Relaxed structures from a DFT study of these cases:
- an O vacancy with added 2 H near the interface of amorphous HfO2 on monolayer WSe2
- an O vacancy near the interface of amorphous HfO2 on monolayer WSe2

They can include metastable forms and reference structures, such as a clean host or a free molecule. Learned potentials proposed many of the starting structures, and made any amorphous part.

A periodic cell (H10Hf50O103Se32W16), relaxed in r2SCAN+rVV10:
211
Lattice="13.1978 0 0 0 11.4296 0 0 0 20.1295" pbc="T T T"
Se 6.98 3.458 1.543
Se 8.648 6.346 1.539
Se 2.017 0.591 1.619
Se 5.319 0.63 1.608
Se 8.661 0.604 1.556
Se 11.951 0.606 1.593
Se 3.651 3.435 1.6
Se 0.382 3.459 1.583
Se 10.32 3.455 1.556
Se 2.022 6.333 1.607
Se 5.294 6.326 1.562
Se 11.96 6.311 1.587
Se 0.387 9.182 1.596
Se 3.649 9.223 1.616
Se 7.008 9.21 1.567
Se 10.314 9.194 1.575
W 5.336 2.54 3.25
W 8.655 2.515 3.207
W 3.661 5.358 3.239
W 6.991 5.378 3.189
W 10.293 5.365 3.216
W 8.651 8.244 3.222
W 5.331 8.255 3.21
W 7.009 11.108 3.238
W 2.01 2.498 3.27
W 11.934 2.511 3.256
W 0.375 5.36 3.26
W 2.031 8.238 3.274
W 11.939 8.218 3.251
W 0.378 11.076 3.287
W 3.678 11.099 3.292
W 10.295 11.09 3.252
Se 5.337 6.332 4.835
Se 5.375 0.646 4.934
Se 8.649 0.631 4.906
Se 11.922 0.614 4.939
Se 0.364 3.469 4.934
Se 3.656 3.464 4.908
Se 7.028 3.489 4.859
Se 10.274 3.475 4.901
Se 2.016 6.318 4.909
Se 8.633 6.323 4.861
Se 11.916 6.313 4.921
Se 0.374 9.166 4.946
Se 3.705 9.174 4.93
Se 6.992 9.187 4.887
Se 10.286 9.177 4.917
Se 2.022 0.604 4.959
H 2.807 5.691 7.119
H 5.764 6.719 7.065
O 5.363 3.463 7.22
H 8.475 6.9 7.422
H 0.403 0.43 7.488
O 0.184 10.922 7.622
O 3.479 6.043 7.717
O 0.958 2.164 7.798
O 6.076 6.331 7.895
Hf 5.845 1.735 8.007
O 10.993 2.477 8.016
O 8.354 7.615 8.06
O 2.906 9.387 8.093
O 4.006 0.981 8.201
H 7.896 1.283 8.237
H 9.093 10.165 8.171
O 1.025 7.747 8.505
O 13.048 5.104 8.564
Hf 12.72 3.208 8.701
Hf 4.981 4.724 8.719
O 11.94 8.804 8.884
O 6.076 11.199 8.886
O 10.656 6.56 9.006
Hf 2.405 1.912 9.099
Hf 2.977 7.565 9.069
Hf 0.677 9.741 9.061
Hf 9.974 8.496 9.197
Hf 4.122 10.46 9.241
O 3.238 3.766 9.259
O 5.036 8.55 9.329
Hf 12.669 6.827 9.53
Hf 6.833 7.446 9.508
O 5.836 2.869 9.624
O 8.835 3.804 9.577
Hf 10.134 2.087 9.697
Hf 7.928 11.141 9.706
O 2.126 11.376 9.653
O 8.052 9.128 9.957
O 9.998 11.365 10.034
O 6.465 5.429 10.158
O 4.055 6.077 10.209
O 0.922 3.027 10.287
O 11.988 1.414 10.396
O 11.321 3.689 10.474
O 2.323 9.06 10.531
Hf 9.892 5.308 10.555
O 1.622 6.36 10.578
O 8.273 1.525 10.791
O 8.718 7.002 10.806
Hf 7.308 3.389 10.943
O 0.011 10.646 10.902
Hf 2.322 4.536 10.979
O 3.114 1.78 11.129
O 13.096 8.107 11.176
O 10.464 8.984 11.196
O 4.28 10.739 11.329
O 11.563 6.14 11.367
Hf 11.332 11.057 11.523
O 6.327 7.823 11.603
O 7.139 10.539 11.624
Hf 1.86 11.208 11.73
Hf 12.723 2.74 11.902
Hf 5.2 6.059 11.904
O 8.866 4.351 12.082
Hf 1.702 7.867 12.083
Hf 8.442 8.752 12.073
O 6.357 1.952 12.291
O 0.889 4.388 12.416
O 3.737 4.66 12.379
Hf 4.474 1.296 12.458
O 6.337 4.475 12.498
O 3.771 7.814 12.482
Hf 11.674 7.691 12.646
Hf 5.249 9.354 12.582
O 0.83 1.32 12.706
O 11.291 1.294 12.776
O 9.386 10.682 12.931
Hf 7.671 0.502 13.104
O 1.446 9.671 13.057
O 3.04 0.202 13.405
O 11.873 3.743 13.472
O 9.761 8.082 13.538
O 11.896 9.695 13.464
O 0.438 7.308 13.644
O 5.644 11.288 13.577
O 8.599 2.243 13.725
O 7.113 8.936 13.698
Hf 7.855 4.213 13.883
O 3.767 2.514 13.987
O 7.991 6.219 14.094
O 5.191 6.306 14.052
Hf 0.121 5.145 14.228
O 11.488 6.23 14.16
Hf 10.554 2.433 14.278
Hf 1.959 1.585 14.488
Hf 4.26 4.403 14.464
O 2.602 5.634 14.579
O 4.743 9.023 14.61
Hf 0.423 9.546 14.822
Hf 10.241 10.042 14.809
O 0.804 3.22 14.892
O 6.237 3.887 15.055
O 9.605 4.248 15.13
Hf 6.63 7.523 15.079
O 7.706 11.33 15.091
Hf 9.774 6.48 15.164
Hf 3.432 7.335 15.248
O 10.198 0.678 15.317
O 1.307 11.284 15.414
Hf 5.637 10.726 15.534
O 1.917 8.582 15.775
O 10.239 8.322 15.95
O 12.027 10.352 15.872
O 11.538 2.584 16.117
O 13.13 5.215 16.253
O 7.957 6.865 16.431
O 5.147 7.101 16.374
O 2.351 2.07 16.504
O 4.221 4.023 16.546
O 6.075 1.122 16.613
O 6.654 9.32 16.565
O 4.029 11.046 16.804
Hf 8.35 0.739 16.907
O 8.146 2.819 16.857
Hf 0.249 3.221 16.928
Hf 6.213 3.375 17.04
Hf 11.436 0.53 17.114
O 10.178 5.797 17.107
O 2.895 6.617 17.063
O 12.739 7.953 17.12
O 9.693 10.542 17.088
Hf 10.097 3.687 17.279
Hf 1.977 0.128 17.412
O 0.121 1.161 17.577
Hf 10.831 8.799 17.846
Hf 1.589 7.985 17.861
O 9.992 1.629 17.982
O 6.462 5.123 18.002
Hf 3.231 3.105 18.111
Hf 12.341 6.07 18.084
O 11.882 4.028 18.223
Hf 4.714 6.464 18.198
Hf 8.18 6.404 18.311
O 1.398 9.941 18.335
Hf 5.104 0.486 18.402
O 1.424 3.727 18.415
O 7.343 0.001 18.492
Hf 7.052 9.387 18.532
O 5.251 2.566 18.64
O 8.836 8.358 18.596
O 11.794 10.473 18.645
O 3.142 1.103 18.797
H 12.747 10.353 18.839
O 8.987 4.527 18.93
O 6.433 7.458 18.888
O 3.576 8.052 18.927
O 0.819 6.567 18.984
O 3.617 4.975 19.142
O 11.114 7.275 19.066
H 4.061 8.882 19.169
O 5.26 10.085 19.168
H 2.696 5.291 19.257
H 8.447 3.946 19.483

A periodic cell (H10Hf50O103Se32W16, charge +4), relaxed in r2SCAN+rVV10:
211
Lattice="13.1978 0 0 0 11.4296 0 0 0 20.1295" pbc="T T T"
Se 8.626 6.365 1.549
Se 2.015 0.623 1.641
Se 8.639 0.63 1.558
Se 11.947 0.632 1.591
Se 5.302 0.655 1.628
Se 0.385 3.476 1.594
Se 3.645 3.463 1.635
Se 6.956 3.487 1.563
Se 10.305 3.483 1.561
Se 11.951 6.33 1.592
Se 2.017 6.351 1.626
Se 5.282 6.351 1.592
Se 0.379 9.207 1.597
Se 3.643 9.242 1.632
Se 6.979 9.222 1.579
Se 10.297 9.207 1.569
W 8.637 2.547 3.214
W 6.979 5.402 3.215
W 10.28 5.396 3.222
W 5.313 8.275 3.245
W 8.636 8.266 3.227
W 6.991 11.122 3.244
W 10.286 11.105 3.236
W 2.004 2.524 3.306
W 11.923 2.539 3.255
W 5.33 2.561 3.28
W 0.354 5.375 3.267
W 3.658 5.383 3.271
W 11.927 8.242 3.252
W 2.014 8.269 3.282
W 0.371 11.098 3.291
W 3.666 11.117 3.314
Se 8.65 0.646 4.878
Se 11.904 0.635 4.922
Se 0.34 3.494 4.948
Se 7.019 3.514 4.886
Se 10.26 3.508 4.893
Se 1.979 6.347 4.895
Se 11.9 6.341 4.926
Se 5.337 6.352 4.877
Se 8.626 6.353 4.876
Se 0.353 9.191 4.949
Se 6.983 9.21 4.898
Se 10.276 9.202 4.911
Se 2.007 0.62 4.976
Se 5.371 0.654 4.956
Se 3.66 3.489 4.952
Se 3.675 9.196 4.959
H 2.842 5.791 6.764
H 11.205 1.674 7.108
H 5.88 6.742 7.103
H 8.3 7.384 7.213
H 8.549 0.626 7.303
H 0.295 0.318 7.575
O 5.576 3.234 7.562
O 3.364 5.981 7.567
O 0.985 2.132 7.761
O 13.149 10.869 7.794
Hf 5.936 1.407 7.926
O 11.083 2.288 7.853
O 8.273 8.04 7.926
O 8.081 0.979 8.082
O 6.044 6.572 8.053
O 4.043 0.761 8.272
O 13.196 5.119 8.422
O 0.94 7.843 8.396
Hf 4.877 4.808 8.539
Hf 12.812 3.269 8.634
O 4.358 8.623 8.649
O 11.762 8.643 8.865
O 6.074 10.472 8.93
Hf 2.44 1.877 9.043
O 10.587 6.341 8.954
Hf 2.772 7.334 9
Hf 6.46 8.397 9.072
O 3.303 3.69 9.261
Hf 9.876 8.193 9.333
Hf 0.324 9.687 9.282
Hf 3.91 10.44 9.412
Hf 12.628 6.739 9.461
Hf 10.041 2.005 9.642
O 8.811 3.686 9.589
O 1.998 11.353 9.622
O 6.343 1.643 9.811
O 8.171 9.288 9.942
O 9.862 11.3 9.879
Hf 7.774 11.332 10.012
O 6.099 4.709 10.085
O 3.973 6.076 10.08
O 0.901 2.96 10.22
O 11.366 3.688 10.219
O 2.331 9.052 10.205
O 11.758 1.387 10.499
O 1.543 6.321 10.501
Hf 9.907 5.199 10.607
O 8.919 7.022 10.9
Hf 7.277 3.265 10.983
Hf 2.313 4.495 10.976
O 6.066 7.929 11.015
O 13.109 8.192 11.001
O 13.077 10.742 11.015
O 8.556 1.511 11.12
O 3.107 1.709 11.095
O 10.51 9.02 11.216
O 11.633 6.143 11.282
O 4.312 10.709 11.316
Hf 11.152 11.094 11.586
Hf 5.258 5.981 11.72
O 7.094 10.548 11.754
Hf 1.741 11.402 11.763
Hf 12.652 2.747 11.905
Hf 1.694 7.941 11.994
O 8.92 4.199 12.08
Hf 8.517 8.772 12.078
O 3.797 4.661 12.281
O 0.894 4.324 12.376
O 3.713 7.872 12.362
Hf 4.482 1.302 12.492
O 6.379 1.988 12.453
O 6.484 4.551 12.462
Hf 11.682 7.714 12.617
Hf 5.214 9.304 12.617
O 0.807 1.44 12.727
O 11.353 1.266 12.902
O 1.462 9.721 12.943
O 9.381 10.684 12.944
Hf 7.679 0.522 13.254
O 2.997 0.277 13.379
O 11.828 3.784 13.411
O 0.484 7.201 13.419
O 7.001 8.662 13.472
O 11.921 9.667 13.476
O 9.773 8.133 13.561
O 5.588 11.264 13.621
O 5.223 6.343 13.817
O 8.599 2.215 13.902
O 3.787 2.596 13.945
Hf 7.903 4.203 13.913
O 8.064 6.2 14.104
O 11.498 6.286 14.123
Hf 0.104 5.16 14.22
Hf 10.574 2.436 14.355
Hf 1.992 1.711 14.539
Hf 4.318 4.487 14.456
O 2.607 5.635 14.519
O 4.685 8.997 14.609
Hf 0.445 9.721 14.778
O 0.752 3.249 14.899
Hf 10.268 10.03 14.893
O 6.261 3.971 15.051
Hf 6.612 7.433 15.07
O 7.697 11.182 15.133
O 9.66 4.265 15.15
Hf 9.798 6.474 15.217
Hf 3.337 7.352 15.209
O 10.165 0.667 15.371
O 1.332 11.383 15.399
Hf 5.572 10.701 15.587
O 1.778 8.569 15.703
O 12.061 10.401 15.87
O 10.256 8.317 16.002
O 11.529 2.572 16.16
O 13.079 5.247 16.239
O 5.083 6.825 16.207
O 7.945 6.838 16.433
O 2.362 2.116 16.509
O 4.223 4.03 16.527
O 6.55 9.209 16.535
O 6.065 1.112 16.588
O 8.143 2.815 16.845
O 3.994 11.052 16.829
Hf 8.355 0.736 16.914
Hf 0.222 3.265 16.964
Hf 6.212 3.383 17.036
O 2.835 6.672 17.019
O 9.711 10.523 17.11
Hf 11.43 0.529 17.179
O 10.145 5.791 17.154
O 12.667 7.947 17.235
Hf 10.077 3.685 17.332
Hf 1.955 0.176 17.454
O 0.119 1.193 17.603
Hf 1.527 8.003 17.866
Hf 10.788 8.777 17.939
O 9.969 1.621 18.019
O 6.448 5.114 18.006
Hf 3.237 3.144 18.123
Hf 4.676 6.458 18.142
O 11.875 4.026 18.248
Hf 12.314 6.081 18.162
Hf 8.152 6.381 18.329
O 1.372 9.964 18.313
Hf 5.097 0.505 18.419
O 1.426 3.763 18.419
Hf 6.995 9.355 18.517
O 7.326 11.393 18.451
O 5.255 2.578 18.634
O 8.781 8.348 18.617
O 11.793 10.459 18.673
O 3.134 1.141 18.809
O 6.369 7.44 18.85
O 3.565 8.067 18.858
H 12.748 10.332 18.858
O 8.952 4.504 18.959
O 0.819 6.578 19.016
O 3.612 5.012 19.143
O 11.039 7.226 19.142
H 4.037 8.882 19.159
O 5.237 10.105 19.179
H 2.695 5.33 19.293
H 8.407 3.924 19.509

A periodic cell (H10Hf50O103Se32W16, charge +4), relaxed in r2SCAN+rVV10:
211
Lattice="13.1978 0 0 0 11.4296 0 0 0 20.1295" pbc="T T T"
Se 8.632 0.661 1.508
Se 0.353 3.534 1.543
Se 6.957 3.53 1.502
Se 10.305 3.528 1.512
Se 5.264 6.4 1.534
Se 8.623 6.415 1.506
Se 6.978 9.279 1.547
Se 10.289 9.253 1.538
Se 1.982 0.65 1.576
Se 5.293 0.697 1.573
Se 11.925 0.67 1.556
Se 3.613 3.508 1.574
Se 1.994 6.403 1.579
Se 11.945 6.375 1.567
Se 0.359 9.242 1.561
Se 3.618 9.289 1.587
W 1.956 2.549 3.229
W 5.314 2.604 3.202
W 8.645 2.571 3.151
W 11.909 2.582 3.213
W 0.357 5.426 3.24
W 3.632 5.446 3.21
W 10.268 5.435 3.184
W 6.966 5.452 3.154
W 1.999 8.305 3.244
W 5.3 8.326 3.186
W 8.627 8.312 3.189
W 11.912 8.286 3.224
W 0.354 11.133 3.25
W 6.983 11.183 3.209
W 10.262 11.151 3.207
W 3.646 11.171 3.254
Se 3.593 3.526 4.829
Se 7.041 3.541 4.79
Se 5.319 6.407 4.815
Se 8.607 6.395 4.829
Se 1.989 0.66 4.921
Se 5.34 0.727 4.911
Se 8.631 0.7 4.863
Se 11.89 0.676 4.884
Se 0.327 3.53 4.907
Se 10.249 3.543 4.851
Se 1.993 6.397 4.894
Se 11.89 6.38 4.892
Se 0.345 9.23 4.916
Se 10.257 9.246 4.882
Se 3.67 9.252 4.89
Se 6.967 9.259 4.854
H 5.061 3.977 6.296
H 5.969 6.725 7.006
H 11.109 1.634 7.098
H 2.886 5.21 7.129
O 5.412 3.709 7.16
H 8.406 7.289 7.253
H 0.445 0.248 7.537
O 3.491 5.779 7.623
Hf 5.834 1.763 7.799
O 1.108 2.127 7.787
O 0.065 10.824 7.786
O 11.059 2.215 7.877
O 6.13 6.484 7.934
O 8.378 7.898 8.006
O 3.605 8.91 7.993
O 7.339 0.683 8.252
O 4.251 0.768 8.445
O 0.921 7.739 8.408
O 0.042 4.995 8.521
Hf 12.839 3.143 8.645
Hf 5.047 4.862 8.848
Hf 2.818 7.329 8.806
O 10.695 6.33 8.939
O 11.858 8.663 8.902
Hf 2.507 1.851 9.14
Hf 9.998 8.194 9.332
Hf 0.442 9.639 9.271
O 5.909 9.576 9.348
Hf 3.972 10.262 9.347
O 5.947 2.93 9.406
O 3.332 3.759 9.359
O 8.851 3.678 9.541
Hf 12.691 6.674 9.483
Hf 6.811 7.719 9.485
Hf 10.043 1.951 9.676
O 2.074 11.333 9.65
Hf 7.77 11.093 9.928
O 9.834 11.226 9.879
O 4.42 6.624 9.967
O 8.29 9.164 10.031
O 6.491 5.367 10.248
O 0.871 2.816 10.25
O 11.356 3.584 10.267
O 2.403 8.964 10.265
O 11.759 1.266 10.494
Hf 9.915 5.166 10.539
O 1.764 6.205 10.501
O 8.814 6.952 10.709
O 8.342 1.495 10.835
Hf 7.255 3.365 10.958
O 0.01 8.06 11.014
O 13.13 10.635 11.014
Hf 2.235 4.342 11.069
O 3.065 1.8 11.171
O 11.605 6.096 11.301
O 10.55 8.915 11.253
O 4.204 10.712 11.404
O 6.426 7.89 11.563
Hf 11.2 10.976 11.593
O 7.049 10.527 11.742
Hf 1.818 11.267 11.79
Hf 12.622 2.615 11.934
Hf 5.267 6.13 11.888
O 8.823 4.321 12.033
Hf 1.821 7.809 11.974
O 6.333 1.871 12.172
O 3.748 4.818 12.213
Hf 8.49 8.686 12.169
O 0.826 4.204 12.429
O 3.848 7.854 12.397
Hf 4.455 1.285 12.504
O 6.274 4.413 12.556
Hf 11.763 7.649 12.623
O 0.785 1.305 12.74
Hf 5.285 9.387 12.662
O 11.28 1.201 12.884
O 9.359 10.637 12.925
O 1.514 9.6 12.964
Hf 7.656 0.492 13.221
O 2.991 0.252 13.444
O 11.768 3.715 13.397
O 0.538 7.064 13.381
O 9.833 8.05 13.546
O 11.948 9.643 13.456
O 8.547 2.249 13.725
O 7.137 8.926 13.744
O 5.607 11.336 13.663
O 3.755 2.617 13.909
Hf 7.869 4.262 13.899
O 5.26 6.37 13.99
O 11.516 6.238 14.148
O 8.025 6.265 14.073
Hf 0.065 5.101 14.233
Hf 10.507 2.419 14.338
Hf 1.972 1.685 14.541
Hf 4.385 4.449 14.46
O 2.708 5.607 14.562
O 4.717 9.039 14.641
Hf 0.479 9.702 14.783
O 0.696 3.192 14.904
Hf 10.278 10.03 14.883
O 6.318 3.951 15.117
O 9.592 4.251 15.116
Hf 9.798 6.477 15.198
Hf 6.646 7.531 15.153
O 7.68 11.313 15.151
Hf 3.397 7.335 15.264
O 10.146 0.665 15.351
O 1.339 11.357 15.424
Hf 5.596 10.732 15.627
O 1.787 8.529 15.707
O 12.059 10.4 15.84
O 10.243 8.32 15.989
O 11.494 2.587 16.141
O 13.104 5.227 16.25
O 5.125 7.018 16.352
O 2.371 2.114 16.499
O 4.263 4.024 16.517
O 7.981 6.821 16.459
O 6.61 9.295 16.613
O 6.066 1.128 16.671
O 8.158 2.806 16.888
O 4 11.068 16.858
Hf 8.348 0.735 16.971
Hf 0.209 3.245 16.977
Hf 6.236 3.409 17.104
O 10.234 5.759 17.086
O 2.854 6.654 17.059
O 9.715 10.525 17.095
Hf 11.429 0.528 17.16
O 12.658 7.948 17.231
Hf 10.081 3.685 17.326
Hf 1.972 0.174 17.463
O 0.115 1.185 17.588
Hf 1.524 7.991 17.867
Hf 10.788 8.78 17.926
O 9.991 1.609 18.033
Hf 3.237 3.157 18.109
O 6.451 5.15 18.059
Hf 12.297 6.065 18.138
Hf 4.687 6.502 18.223
O 11.878 4.006 18.26
O 1.369 9.959 18.302
O 1.422 3.751 18.419
Hf 8.158 6.428 18.377
O 7.339 0.004 18.544
Hf 5.091 0.534 18.467
O 8.788 8.392 18.62
Hf 7.002 9.405 18.604
O 5.239 2.614 18.678
O 11.803 10.456 18.651
O 3.126 1.165 18.82
H 12.761 10.329 18.825
O 8.973 4.547 18.947
O 6.403 7.471 18.919
O 3.538 8.091 18.904
O 0.798 6.57 19.008
O 3.586 5.021 19.132
O 10.983 7.194 19.102
H 2.661 5.33 19.246
H 4.003 8.923 19.169
O 5.211 10.122 19.198
H 8.44 3.974 19.516

A periodic cell (H10Hf50O103Se32W16, charge +4), relaxed in r2SCAN+rVV10:
211
Lattice="13.1978 0 0 0 11.4296 0 0 0 20.1295" pbc="T T T"
Se 8.656 0.584 1.512
Se 10.326 3.45 1.515
Se 0.372 3.454 1.543
Se 6.98 3.454 1.511
Se 5.286 6.323 1.542
Se 8.639 6.344 1.511
Se 10.307 9.181 1.543
Se 2.002 0.577 1.576
Se 5.312 0.628 1.578
Se 11.944 0.597 1.553
Se 3.635 3.436 1.574
Se 2.018 6.324 1.582
Se 11.96 6.297 1.565
Se 0.378 9.167 1.559
Se 3.639 9.214 1.589
Se 6.997 9.209 1.55
W 1.98 2.477 3.229
W 5.329 2.533 3.207
W 8.672 2.491 3.156
W 11.93 2.501 3.218
W 0.374 5.349 3.235
W 3.651 5.362 3.217
W 6.989 5.376 3.161
W 10.284 5.356 3.185
W 2.018 8.229 3.242
W 8.646 8.238 3.194
W 11.932 8.209 3.221
W 5.32 8.254 3.189
W 0.367 11.062 3.246
W 7.006 11.111 3.212
W 10.29 11.08 3.213
W 3.663 11.097 3.254
Se 3.61 3.44 4.848
Se 7.069 3.452 4.793
Se 5.338 6.333 4.813
Se 8.63 6.32 4.838
Se 2.003 0.587 4.92
Se 5.356 0.65 4.909
Se 8.658 0.622 4.87
Se 11.916 0.602 4.897
Se 0.347 3.455 4.904
Se 10.275 3.463 4.858
Se 2.006 6.319 4.889
Se 11.909 6.302 4.89
Se 0.362 9.157 4.912
Se 3.685 9.177 4.89
Se 6.987 9.188 4.857
Se 10.281 9.173 4.884
H 5.223 4.136 6.265
H 6.002 6.672 6.952
O 5.456 3.79 7.138
H 2.829 5.255 7.163
H 8.333 7.223 7.336
H 0.355 0.244 7.503
O 3.454 5.823 7.636
Hf 5.778 1.774 7.721
O 1.058 2.117 7.771
O 0.094 10.782 7.769
O 6.1 6.508 7.906
O 10.98 2.398 7.984
O 3.625 8.961 8.002
O 8.319 7.84 8.083
O 7.238 0.656 8.18
O 4.174 0.823 8.393
O 0.902 7.755 8.403
H 8.755 4.128 8.475
O 13.147 4.984 8.534
Hf 12.751 3.097 8.61
Hf 5.018 4.89 8.825
Hf 2.809 7.389 8.806
O 11.802 8.621 8.911
O 10.633 6.281 9.015
Hf 2.452 1.905 9.123
O 5.905 2.928 9.347
O 3.305 3.805 9.332
Hf 0.383 9.632 9.278
O 5.883 9.766 9.285
Hf 3.885 10.357 9.337
O 8.832 3.872 9.404
Hf 6.599 7.922 9.394
Hf 9.948 8.154 9.406
Hf 12.679 6.668 9.469
Hf 10.136 1.954 9.656
O 2.037 11.39 9.668
O 4.513 6.789 9.906
Hf 7.757 11.157 9.895
O 8.245 9.173 10.025
O 9.827 11.267 9.951
O 0.855 2.856 10.248
O 6.42 5.301 10.274
O 2.367 9.011 10.255
O 11.866 1.265 10.416
O 11.298 3.586 10.451
O 1.8 6.241 10.48
O 8.247 1.619 10.617
Hf 9.997 5.229 10.706
Hf 7.127 3.374 10.96
O 8.986 6.995 10.97
O 0.01 8.075 11.013
O 13.123 10.626 11.033
Hf 2.211 4.363 11.053
O 3.064 1.851 11.166
O 11.699 6.111 11.336
O 10.565 8.982 11.272
O 4.197 10.745 11.388
O 6.413 7.949 11.491
Hf 11.203 11.018 11.586
O 7.053 10.591 11.726
Hf 1.788 11.297 11.796
Hf 12.62 2.66 11.921
Hf 5.266 6.176 11.87
O 8.755 4.22 11.957
Hf 1.808 7.836 11.973
O 6.33 1.882 12.187
O 3.744 4.883 12.154
Hf 8.49 8.736 12.173
O 0.821 4.244 12.437
O 3.848 7.887 12.37
Hf 4.439 1.303 12.494
O 6.213 4.416 12.603
Hf 11.763 7.714 12.641
Hf 5.268 9.417 12.661
O 0.76 1.316 12.758
O 11.226 1.272 12.811
O 9.353 10.676 12.946
O 1.527 9.622 12.969
Hf 7.65 0.485 13.268
O 2.986 0.281 13.44
O 11.771 3.741 13.424
O 0.532 7.109 13.402
O 11.966 9.68 13.471
O 9.83 8.142 13.602
O 8.537 2.243 13.74
O 7.106 8.94 13.718
O 5.593 11.348 13.676
O 3.753 2.655 13.889
Hf 7.87 4.264 13.882
O 8.044 6.27 14.043
O 5.28 6.412 13.959
O 11.488 6.27 14.122
Hf 0.037 5.124 14.231
Hf 10.501 2.43 14.341
Hf 4.429 4.47 14.436
Hf 1.973 1.717 14.54
O 2.749 5.619 14.546
O 4.699 9.053 14.641
Hf 0.497 9.722 14.793
O 0.705 3.228 14.913
Hf 10.291 10.017 14.897
O 6.353 3.978 15.131
O 9.588 4.261 15.096
Hf 6.644 7.546 15.142
Hf 9.787 6.491 15.21
O 7.675 11.3 15.179
O 10.176 0.663 15.335
Hf 3.394 7.343 15.272
O 1.347 11.382 15.426
Hf 5.58 10.736 15.641
O 1.788 8.541 15.726
O 12.077 10.388 15.863
O 10.273 8.31 16.024
O 11.492 2.596 16.145
O 13.069 5.25 16.248
O 5.13 6.996 16.334
O 7.977 6.842 16.443
O 2.386 2.122 16.493
O 4.288 4.027 16.504
O 6.593 9.29 16.614
O 6.064 1.127 16.684
O 8.17 2.795 16.887
O 3.996 11.07 16.873
Hf 8.353 0.726 16.992
Hf 0.207 3.265 16.977
Hf 6.251 3.409 17.11
O 10.181 5.751 17.102
O 2.855 6.654 17.062
O 9.725 10.527 17.09
Hf 11.442 0.533 17.154
Hf 10.082 3.676 17.345
O 12.667 7.955 17.272
Hf 1.976 0.188 17.468
O 0.121 1.206 17.586
Hf 1.535 7.998 17.884
O 9.999 1.601 18.041
Hf 10.797 8.789 17.951
Hf 3.25 3.169 18.096
O 6.479 5.151 18.05
Hf 12.307 6.073 18.163
Hf 4.705 6.497 18.215
O 11.88 4.013 18.266
O 1.381 9.97 18.308
O 1.436 3.78 18.397
Hf 8.194 6.422 18.364
Hf 5.093 0.54 18.484
O 8.791 8.397 18.617
Hf 6.995 9.392 18.609
O 7.342 11.426 18.554
O 5.247 2.622 18.683
O 11.807 10.475 18.661
O 3.129 1.183 18.821
H 12.764 10.348 18.842
O 6.413 7.461 18.912
O 3.558 8.09 18.891
O 8.978 4.53 18.965
O 0.808 6.572 19.024
O 3.61 5.018 19.135
O 10.963 7.179 19.105
H 4.02 8.921 19.168
O 5.211 10.12 19.202
H 2.688 5.331 19.261
H 8.445 3.972 19.549
